Relaxed structures from a DFT study of NMe3 adsorbed on β-Si3N4(0001) with 6.0 NH2 and 6.0 NH per nm²

They can include metastable forms and reference structures, such as a clean host or a free molecule. Learned potentials proposed many of the starting structures, and made any amorphous part.

A slab (C3H54N70Si45), relaxed in r2SCAN+rVV10 with the first 60 atoms held:
172
Lattice="13.1581 0 0 -6.5791 11.3953 0 0 0 30" pbc="T T F"
H 10.907 0.976 5
H 6.859 1.361 5
H 1.971 1.461 5
H 4.328 4.775 5
H 0.28 5.159 5
H 8.55 5.26 5
H -2.251 8.573 5
H 6.859 8.957 5
H 1.971 9.058 5
H 4.546 1.866 5.36
H -0.657 2.727 5.36
H 9.268 3.005 5.359
H -2.033 5.664 5.36
H 5.922 6.525 5.36
H 2.689 6.803 5.359
H 4.546 9.463 5.36
H -0.657 10.323 5.36
H -3.89 10.602 5.359
N 8.772 0 6.197
Si 10.487 0.212 6.197
Si 7.731 1.379 6.197
Si 1.52 2.207 6.197
N -0.203 2.392 6.197
N 4.609 2.426 6.197
N 8.752 2.779 6.197
N 2.193 3.798 6.197
Si 3.908 4.011 6.197
Si 1.152 5.177 6.197
Si 8.099 6.006 6.197
N -1.97 6.225 6.197
N 6.376 6.191 6.197
N 2.173 6.577 6.197
N -4.386 7.597 6.197
Si -2.672 7.809 6.197
Si 7.731 8.975 6.197
Si 1.52 9.804 6.197
N -0.203 9.989 6.197
N 4.609 10.023 6.197
N -4.406 10.375 6.197
N 4.386 0 7.649
N 10.985 1.02 7.649
N 1.97 1.372 7.649
N 6.782 1.406 7.649
Si 5.059 1.591 7.649
Si -1.152 2.42 7.649
Si 9.251 3.586 7.649
N -2.193 3.799 7.649
N 4.406 4.818 7.649
N 0.203 5.205 7.649
N 8.549 5.171 7.649
Si -1.52 5.389 7.649
Si 5.427 6.218 7.649
Si 2.672 7.384 7.649
N 4.386 7.597 7.649
N -2.173 8.617 7.649
N 1.97 8.969 7.649
N 6.782 9.003 7.649
Si 5.059 9.188 7.649
Si -1.152 10.017 7.649
Si -3.908 11.183 7.649
N 8.772 0.001 9.132
Si 10.493 0.201 9.102
Si 7.738 1.39 9.102
Si 1.506 2.208 9.101
N -0.219 2.392 9.095
N 4.617 2.413 9.096
N 8.76 2.792 9.095
N 2.193 3.798 9.131
Si 3.914 3.998 9.102
Si 1.159 5.189 9.102
Si 8.085 6.007 9.101
N -1.962 6.211 9.095
N 6.36 6.189 9.095
N 2.181 6.591 9.095
N -4.387 7.597 9.127
Si -2.666 7.797 9.101
Si 7.738 8.987 9.1
Si 1.506 9.805 9.102
N -0.219 9.989 9.095
N 4.616 10.01 9.095
N -4.399 10.39 9.095
N 10.99 1.003 10.557
N 1.952 1.377 10.556
N 6.794 1.418 10.557
Si 5.075 1.586 10.557
Si -1.164 2.41 10.557
Si 9.245 3.602 10.557
N 4.41 4.801 10.556
N 0.216 5.218 10.556
N 8.532 5.175 10.555
Si -1.504 5.388 10.557
Si 5.417 6.206 10.557
Si 2.668 7.401 10.556
N -2.17 8.6 10.553
N 1.955 8.975 10.556
N 6.793 9.016 10.553
Si 5.075 9.184 10.557
Si -1.164 10.002 10.557
Si -3.913 11.198 10.557
N -2.194 3.8 10.651
N 4.387 7.597 10.65
N -2.194 11.394 10.652
N -0.157 2.423 11.939
N 4.562 2.453 11.939
N 8.749 2.727 11.94
N 6.423 6.212 11.939
N -2.009 6.257 11.94
N 2.174 6.526 11.939
N -0.156 10.008 11.938
N 4.569 10.05 11.942
N -4.411 10.325 11.941
Si 10.478 0.226 12.02
Si 7.723 1.361 12.02
Si 1.538 2.213 12.016
Si 3.898 4.026 12.019
Si 1.144 5.164 12.019
Si 8.119 6.009 12.016
Si -2.681 7.827 12.019
Si 7.723 8.957 12.012
Si 1.538 9.805 12.02
N 8.773 -0.001 12.185
N 2.193 3.801 12.184
N -4.386 7.598 12.164
H 4.147 1.821 12.623
H 9.502 2.689 12.626
H -0.496 3.103 12.619
H -2.424 5.626 12.625
H 2.93 6.482 12.621
H 6.085 6.889 12.623
H 4.157 9.417 12.626
H -3.644 10.262 12.611
H -0.507 10.666 12.632
N 10.918 1.129 13.429
N 6.722 1.292 13.431
N 2.097 1.374 13.424
N 4.338 4.927 13.429
N 0.145 5.094 13.43
N 8.687 5.193 13.431
N -2.273 8.726 13.43
N 6.738 8.866 13.432
N 2.1 8.975 13.43
H 1.79 0.417 13.526
H 11.898 1.338 13.558
H 6.06 2.044 13.56
H 8.365 4.251 13.598
H 5.318 5.132 13.56
H -0.522 5.841 13.562
H 1.784 8.025 13.566
H -1.301 8.898 13.634
H 6.084 9.617 13.604
H 10.491 0.802 14.284
H 7.23 1.098 14.283
H 1.993 1.893 14.285
H 3.909 4.598 14.283
H 0.646 4.888 14.282
H 8.665 5.755 14.27
H -2.827 8.51 14.252
H 7.278 8.637 14.256
H 2.035 9.514 14.282
H -3.32 10.725 15.362
H -5.066 10.483 15.505
C -4.107 10.316 15.998
N -3.895 8.889 16.185
H -1.814 9.085 16.245
H 7.227 8.469 16.458
C -2.619 8.647 16.837
H -2.443 7.574 16.92
H 8.339 7.223 17.048
C 8.183 8.299 16.957
H -4.11 10.865 16.958
H -2.579 9.087 17.85
H 8.115 8.724 17.974

A slab (C3H54N70Si45), relaxed in r2SCAN+rVV10 with the first 60 atoms held:
172
Lattice="13.1581 0 0 -6.5791 11.3953 0 0 0 30" pbc="T T F"
H 10.907 0.976 5
H 6.859 1.361 5
H 1.971 1.461 5
H 4.328 4.775 5
H 0.28 5.159 5
H 8.55 5.26 5
H -2.251 8.573 5
H 6.859 8.957 5
H 1.971 9.058 5
H 4.546 1.866 5.36
H -0.657 2.727 5.36
H 9.268 3.005 5.359
H -2.033 5.664 5.36
H 5.922 6.525 5.36
H 2.689 6.803 5.359
H 4.546 9.463 5.36
H -0.657 10.323 5.36
H -3.89 10.602 5.359
N 8.772 0 6.197
Si 10.487 0.212 6.197
Si 7.731 1.379 6.197
Si 1.52 2.207 6.197
N -0.203 2.392 6.197
N 4.609 2.426 6.197
N 8.752 2.779 6.197
N 2.193 3.798 6.197
Si 3.908 4.011 6.197
Si 1.152 5.177 6.197
Si 8.099 6.006 6.197
N -1.97 6.225 6.197
N 6.376 6.191 6.197
N 2.173 6.577 6.197
N -4.386 7.597 6.197
Si -2.672 7.809 6.197
Si 7.731 8.975 6.197
Si 1.52 9.804 6.197
N -0.203 9.989 6.197
N 4.609 10.023 6.197
N -4.406 10.375 6.197
N 4.386 0 7.649
N 10.985 1.02 7.649
N 1.97 1.372 7.649
N 6.782 1.406 7.649
Si 5.059 1.591 7.649
Si -1.152 2.42 7.649
Si 9.251 3.586 7.649
N -2.193 3.799 7.649
N 4.406 4.818 7.649
N 0.203 5.205 7.649
N 8.549 5.171 7.649
Si -1.52 5.389 7.649
Si 5.427 6.218 7.649
Si 2.672 7.384 7.649
N 4.386 7.597 7.649
N -2.173 8.617 7.649
N 1.97 8.969 7.649
N 6.782 9.003 7.649
Si 5.059 9.188 7.649
Si -1.152 10.017 7.649
Si -3.908 11.183 7.649
N 8.772 0 9.131
Si 10.493 0.2 9.102
Si 7.738 1.39 9.102
Si 1.506 2.208 9.1
N -0.219 2.391 9.095
N 4.618 2.413 9.095
N 8.76 2.793 9.096
N 2.193 3.798 9.123
Si 3.913 3.999 9.1
Si 1.159 5.188 9.1
Si 8.086 6.007 9.102
N -1.963 6.211 9.096
N 6.361 6.191 9.095
N 2.18 6.591 9.095
N -4.386 7.597 9.131
Si -2.665 7.798 9.102
Si 7.738 8.987 9.102
Si 1.506 9.805 9.102
N -0.22 9.989 9.096
N 4.618 10.01 9.096
N -4.398 10.388 9.096
N 10.988 1.003 10.557
N 1.954 1.376 10.552
N 6.795 1.418 10.557
Si 5.075 1.588 10.557
Si -1.163 2.407 10.557
Si 9.247 3.602 10.557
N 4.41 4.803 10.551
N 0.214 5.216 10.551
N 8.533 5.176 10.558
Si -1.504 5.386 10.558
Si 5.417 6.206 10.558
Si 2.666 7.4 10.557
N -2.17 8.601 10.558
N 1.953 8.975 10.556
N 6.795 9.014 10.558
Si 5.075 9.183 10.558
Si -1.164 10.006 10.558
Si -3.913 11.198 10.558
N 4.386 0.001 10.652
N -2.192 3.798 10.652
N 4.386 7.596 10.652
N -0.157 2.409 11.94
N 4.572 2.459 11.94
N 8.753 2.726 11.94
N 6.419 6.206 11.943
N -2.005 6.254 11.943
N 2.164 6.529 11.939
N -0.158 10.016 11.94
N 4.563 10.049 11.94
N -4.414 10.33 11.943
Si 10.476 0.227 12.019
Si 7.723 1.363 12.019
Si 1.54 2.21 12.011
Si 3.895 4.028 12.011
Si 1.144 5.159 12.011
Si 8.115 6.007 12.021
Si -2.681 7.823 12.021
Si 7.723 8.961 12.021
Si 1.537 9.806 12.019
N 2.193 3.799 12.146
N 8.772 0 12.186
N -4.386 7.597 12.184
H 4.151 1.83 12.623
H 9.509 2.681 12.622
H -0.491 3.088 12.623
H -2.407 5.621 12.633
H 2.921 6.477 12.621
H 6.071 6.87 12.634
H 4.146 9.416 12.622
H -3.664 10.298 12.633
H -0.497 10.693 12.622
N 10.917 1.128 13.43
N 6.723 1.294 13.43
N 2.116 1.42 13.438
N 4.288 4.923 13.437
N 0.174 5.055 13.439
N 8.679 5.176 13.431
N -2.244 8.727 13.431
N 6.723 8.888 13.431
N 2.097 8.974 13.43
H 1.781 0.491 13.646
H 11.897 1.333 13.559
H 6.055 2.041 13.559
H 8.363 4.226 13.564
H -0.462 5.811 13.646
H 1.786 8.021 13.557
H -1.263 8.929 13.563
H 6.058 9.637 13.564
H 5.26 5.093 13.651
H 2.096 2.03 14.246
H 3.76 4.606 14.24
H 0.72 4.775 14.244
H 10.49 0.795 14.283
H 7.225 1.091 14.283
H 8.608 5.714 14.284
H -2.673 8.396 14.284
H 7.225 8.683 14.284
H 2.021 9.509 14.284
N 2.224 3.896 16.127
H 3.442 2.192 16.214
H 0.138 3.695 16.205
H 4.311 3.731 16.237
H 1.326 5.787 16.205
H 3.093 5.803 16.163
H 1.037 2.174 16.262
C 1.032 3.211 16.603
C 3.42 3.213 16.597
C 2.223 5.282 16.568
H 0.966 3.21 17.706
H 3.469 3.174 17.7
H 2.245 5.368 17.669

A slab (C3H54N70Si45), relaxed in r2SCAN+rVV10 with the first 60 atoms held:
172
Lattice="13.1581 0 0 -6.5791 11.3953 0 0 0 30" pbc="T T F"
H 10.907 0.976 5
H 6.859 1.361 5
H 1.971 1.461 5
H 4.328 4.775 5
H 0.28 5.159 5
H 8.55 5.26 5
H -2.251 8.573 5
H 6.859 8.957 5
H 1.971 9.058 5
H 4.546 1.866 5.36
H -0.657 2.727 5.36
H 9.268 3.005 5.359
H -2.033 5.664 5.36
H 5.922 6.525 5.36
H 2.689 6.803 5.359
H 4.546 9.463 5.36
H -0.657 10.323 5.36
H -3.89 10.602 5.359
N 8.772 0 6.197
Si 10.487 0.212 6.197
Si 7.731 1.379 6.197
Si 1.52 2.207 6.197
N -0.203 2.392 6.197
N 4.609 2.426 6.197
N 8.752 2.779 6.197
N 2.193 3.798 6.197
Si 3.908 4.011 6.197
Si 1.152 5.177 6.197
Si 8.099 6.006 6.197
N -1.97 6.225 6.197
N 6.376 6.191 6.197
N 2.173 6.577 6.197
N -4.386 7.597 6.197
Si -2.672 7.809 6.197
Si 7.731 8.975 6.197
Si 1.52 9.804 6.197
N -0.203 9.989 6.197
N 4.609 10.023 6.197
N -4.406 10.375 6.197
N 4.386 0 7.649
N 10.985 1.02 7.649
N 1.97 1.372 7.649
N 6.782 1.406 7.649
Si 5.059 1.591 7.649
Si -1.152 2.42 7.649
Si 9.251 3.586 7.649
N -2.193 3.799 7.649
N 4.406 4.818 7.649
N 0.203 5.205 7.649
N 8.549 5.171 7.649
Si -1.52 5.389 7.649
Si 5.427 6.218 7.649
Si 2.672 7.384 7.649
N 4.386 7.597 7.649
N -2.173 8.617 7.649
N 1.97 8.969 7.649
N 6.782 9.003 7.649
Si 5.059 9.188 7.649
Si -1.152 10.017 7.649
Si -3.908 11.183 7.649
N 8.772 0 9.131
Si 10.493 0.2 9.102
Si 7.738 1.391 9.102
Si 1.506 2.208 9.101
N -0.219 2.391 9.095
N 4.617 2.413 9.095
N 8.76 2.793 9.095
N 2.193 3.798 9.127
Si 3.913 3.999 9.101
Si 1.159 5.189 9.101
Si 8.085 6.006 9.102
N -1.963 6.212 9.095
N 6.36 6.19 9.096
N 2.181 6.591 9.095
N -4.387 7.597 9.132
Si -2.666 7.797 9.102
Si 7.738 8.987 9.102
Si 1.506 9.805 9.102
N -0.219 9.989 9.095
N 4.617 10.01 9.095
N -4.399 10.388 9.095
N 10.989 1.003 10.556
N 1.953 1.375 10.553
N 6.795 1.419 10.556
Si 5.075 1.588 10.557
Si -1.163 2.408 10.557
Si 9.247 3.602 10.557
N 4.41 4.802 10.555
N 0.216 5.217 10.553
N 8.533 5.175 10.557
Si -1.502 5.387 10.557
Si 5.416 6.206 10.557
Si 2.665 7.399 10.557
N -2.171 8.601 10.556
N 1.952 8.974 10.556
N 6.794 9.017 10.557
Si 5.074 9.183 10.557
Si -1.165 10.006 10.556
Si -3.913 11.198 10.557
N 4.385 0.001 10.65
N -2.192 3.799 10.652
N 4.385 7.596 10.651
N -0.158 2.414 11.941
N 4.566 2.456 11.939
N 8.753 2.724 11.939
N 6.421 6.213 11.941
N -2.012 6.256 11.938
N 2.166 6.527 11.939
N -0.16 10.015 11.939
N 4.56 10.048 11.939
N -4.41 10.327 11.942
Si 10.473 0.225 12.017
Si 7.722 1.363 12.019
Si 1.539 2.21 12.013
Si 3.894 4.027 12.017
Si 1.141 5.16 12.02
Si 8.117 6.008 12.02
Si -2.682 7.825 12.019
Si 7.723 8.961 12.02
Si 1.535 9.804 12.019
N 2.192 3.798 12.165
N -4.387 7.599 12.185
N 2.19 11.394 12.184
H 4.149 1.825 12.623
H 9.509 2.68 12.622
H -0.487 3.111 12.61
H -2.408 5.623 12.631
H 2.919 6.483 12.624
H 6.078 6.885 12.626
H 4.139 9.414 12.619
H -3.655 10.287 12.626
H -0.499 10.693 12.621
N 10.919 1.129 13.424
N 6.722 1.294 13.428
N 2.11 1.401 13.432
N 4.318 4.927 13.431
N 0.156 5.067 13.428
N 8.678 5.176 13.431
N -2.244 8.726 13.43
N 6.721 8.891 13.429
N 2.095 8.974 13.429
H 11.901 1.342 13.526
H 1.788 0.459 13.603
H 6.054 2.04 13.56
H 8.358 4.226 13.558
H 5.295 5.119 13.597
H -0.484 5.821 13.626
H 1.782 8.022 13.562
H -1.263 8.928 13.565
H 6.05 9.635 13.558
H 10.522 0.78 14.285
H 7.221 1.087 14.282
H 2.045 1.98 14.259
H 3.842 4.628 14.271
H 0.614 4.699 14.255
H 8.589 5.711 14.283
H -2.677 8.4 14.282
H 7.218 8.685 14.284
H 2.023 9.51 14.282
H -1.081 3.155 15.346
H 0.035 1.792 15.501
C -0.33 2.696 15.992
N 0.773 3.621 16.197
H -0.482 5.293 16.239
H 2.191 2.105 16.483
C 0.303 4.835 16.843
H -0.811 2.404 16.944
H 1.126 5.546 16.939
C 1.83 3.007 16.981
H 2.665 3.701 17.085
H -0.107 4.638 17.849
H 1.489 2.723 17.993

A slab (C3H54N70Si45), relaxed in r2SCAN+rVV10 with the first 60 atoms held:
172
Lattice="13.1581 0 0 -6.5791 11.3953 0 0 0 30" pbc="T T F"
H 10.907 0.976 5
H 6.859 1.361 5
H 1.971 1.461 5
H 4.328 4.775 5
H 0.28 5.159 5
H 8.55 5.26 5
H -2.251 8.573 5
H 6.859 8.957 5
H 1.971 9.058 5
H 4.546 1.866 5.36
H -0.657 2.727 5.36
H 9.268 3.005 5.359
H -2.033 5.664 5.36
H 5.922 6.525 5.36
H 2.689 6.803 5.359
H 4.546 9.463 5.36
H -0.657 10.323 5.36
H -3.89 10.602 5.359
N 8.772 0 6.197
Si 10.487 0.212 6.197
Si 7.731 1.379 6.197
Si 1.52 2.207 6.197
N -0.203 2.392 6.197
N 4.609 2.426 6.197
N 8.752 2.779 6.197
N 2.193 3.798 6.197
Si 3.908 4.011 6.197
Si 1.152 5.177 6.197
Si 8.099 6.006 6.197
N -1.97 6.225 6.197
N 6.376 6.191 6.197
N 2.173 6.577 6.197
N -4.386 7.597 6.197
Si -2.672 7.809 6.197
Si 7.731 8.975 6.197
Si 1.52 9.804 6.197
N -0.203 9.989 6.197
N 4.609 10.023 6.197
N -4.406 10.375 6.197
N 4.386 0 7.649
N 10.985 1.02 7.649
N 1.97 1.372 7.649
N 6.782 1.406 7.649
Si 5.059 1.591 7.649
Si -1.152 2.42 7.649
Si 9.251 3.586 7.649
N -2.193 3.799 7.649
N 4.406 4.818 7.649
N 0.203 5.205 7.649
N 8.549 5.171 7.649
Si -1.52 5.389 7.649
Si 5.427 6.218 7.649
Si 2.672 7.384 7.649
N 4.386 7.597 7.649
N -2.173 8.617 7.649
N 1.97 8.969 7.649
N 6.782 9.003 7.649
Si 5.059 9.188 7.649
Si -1.152 10.017 7.649
Si -3.908 11.183 7.649
N 8.772 0 9.131
Si 10.493 0.2 9.102
Si 7.738 1.39 9.102
Si 1.506 2.209 9.1
N -0.219 2.391 9.095
N 4.618 2.413 9.095
N 8.76 2.793 9.096
N 2.193 3.799 9.124
Si 3.913 3.998 9.1
Si 1.159 5.188 9.101
Si 8.086 6.007 9.102
N -1.963 6.211 9.096
N 6.361 6.192 9.095
N 2.18 6.591 9.095
N -4.386 7.597 9.131
Si -2.665 7.797 9.102
Si 7.738 8.986 9.102
Si 1.505 9.805 9.102
N -0.22 9.988 9.096
N 4.618 10.01 9.096
N -4.398 10.388 9.096
N 10.988 1.003 10.557
N 1.955 1.376 10.55
N 6.795 1.418 10.556
Si 5.075 1.587 10.557
Si -1.163 2.407 10.558
Si 9.247 3.602 10.558
N 4.411 4.803 10.55
N 0.214 5.217 10.553
N 8.533 5.176 10.558
Si -1.504 5.386 10.558
Si 5.417 6.206 10.557
Si 2.667 7.401 10.557
N -2.17 8.6 10.558
N 1.953 8.975 10.556
N 6.795 9.014 10.557
Si 5.075 9.183 10.557
Si -1.164 10.005 10.557
Si -3.913 11.198 10.557
N 4.385 0 10.652
N -2.192 3.798 10.653
N 4.386 7.597 10.651
N -0.156 2.407 11.94
N 4.571 2.457 11.939
N 8.752 2.725 11.94
N 6.419 6.208 11.942
N -2.007 6.253 11.944
N 2.167 6.528 11.94
N -0.158 10.015 11.94
N 4.563 10.05 11.94
N -4.415 10.33 11.943
Si 10.476 0.227 12.019
Si 7.723 1.363 12.019
Si 1.541 2.209 12.011
Si 3.896 4.027 12.01
Si 1.146 5.159 12.012
Si 8.115 6.007 12.021
Si -2.681 7.823 12.021
Si 7.723 8.961 12.02
Si 1.537 9.806 12.019
N 2.194 3.798 12.147
N 8.771 0 12.185
N -4.386 7.597 12.184
H 4.147 1.827 12.62
H 9.51 2.68 12.621
H -0.491 3.085 12.624
H -2.412 5.62 12.632
H 2.924 6.478 12.621
H 6.071 6.872 12.632
H 4.146 9.416 12.622
H -3.668 10.302 12.635
H -0.498 10.693 12.622
N 10.915 1.128 13.429
N 6.722 1.294 13.43
N 2.12 1.421 13.436
N 4.294 4.92 13.435
N 0.173 5.062 13.441
N 8.679 5.177 13.431
N -2.244 8.726 13.431
N 6.721 8.887 13.43
N 2.097 8.973 13.429
H 11.895 1.332 13.562
H 6.051 2.039 13.555
H 8.365 4.226 13.563
H 5.269 5.09 13.635
H -0.47 5.816 13.635
H 1.787 8.021 13.558
H -1.263 8.926 13.564
H 6.057 9.636 13.565
H 1.778 0.497 13.658
H 2.131 2.038 14.238
H 3.785 4.575 14.241
H 10.485 0.798 14.282
H 7.224 1.097 14.284
H 0.715 4.801 14.255
H 8.606 5.713 14.284
H -2.671 8.39 14.284
H 7.22 8.673 14.282
H 2.024 9.508 14.283
H 3.646 1.961 16.087
H 4.6 3.448 16.083
N 2.525 3.729 16.127
H 3.497 5.589 16.199
H 1.262 2.063 16.282
H 0.439 3.628 16.314
H 1.733 5.659 16.306
C 3.71 2.971 16.497
C 1.328 3.089 16.648
C 2.617 5.097 16.616
H 3.832 2.897 17.593
H 2.683 5.138 17.717
H 1.321 3.059 17.752
